Relaxed point defects in InSbZr2Ni2 (P-4m2)

Each is one defect in a periodic cell, named by the atoms that it adds and removes. Nearby atoms may have rearranged, and its site needn't be the most stable one. Unless it was free, the lattice is the bulk crystal's, which may come from another functional.

One interstitial H atom (HIn8Ni16Sb8Zr16), relaxed in LDA with the lattice free:
49
Lattice="8.516 0 6.0064 8.516 0 -6.0064 0 8.5177 -6.0064" pbc="T T T"
Ni 8.504 6.376 -10.469
Zr 8.505 8.504 -9.027
Ni 6.376 8.506 -7.582
Ni 10.634 8.509 -7.579
In 4.327 4.247 -6.009
In 8.502 4.247 -6.026
Zr 2.118 6.409 -6.005
Zr 6.385 6.391 -6.023
Zr 10.634 6.372 -6.017
In 4.247 8.508 -6.022
In 8.504 8.503 -6.022
In 12.763 8.503 -6.022
Ni 4.247 2.117 -4.463
Ni 8.509 2.118 -4.459
Ni 12.759 2.118 -4.459
Ni 4.247 6.376 -4.463
Ni 8.509 6.376 -4.459
Ni 12.759 6.376 -4.459
Sb 6.374 2.112 -3.021
Sb 10.634 2.12 -3.008
Zr 4.247 4.247 -3.012
Zr 8.487 4.247 -3.043
Zr 12.78 4.247 -3.043
Sb 2.118 6.375 -3.013
Sb 6.374 6.381 -3.021
Sb 10.634 6.373 -3.008
Sb 14.894 6.381 -3.021
Zr 4.246 8.504 -3.02
Zr 8.505 8.507 -3.02
Zr 12.762 8.507 -3.02
Ni 2.118 4.247 -1.573
Ni 6.37 4.247 -1.589
Ni 10.634 4.247 -1.58
Ni 14.897 4.247 -1.589
Ni 6.376 8.506 -1.575
Ni 10.634 8.502 -1.572
Zr 2.118 2.121 -0.011
Zr 6.366 2.102 -0.017
Zr 10.634 2.084 0.001
Zr 14.901 2.102 -0.017
In 4.249 4.247 -0.02
In 8.424 4.247 -0.003
H 10.634 4.247 -0.022
Zr 6.366 6.391 -0.017
In 8.504 8.508 -0.016
Ni 8.504 2.117 1.543
Sb 6.378 2.112 2.986
Sb 10.634 2.118 2.994
Zr 8.505 4.247 2.994
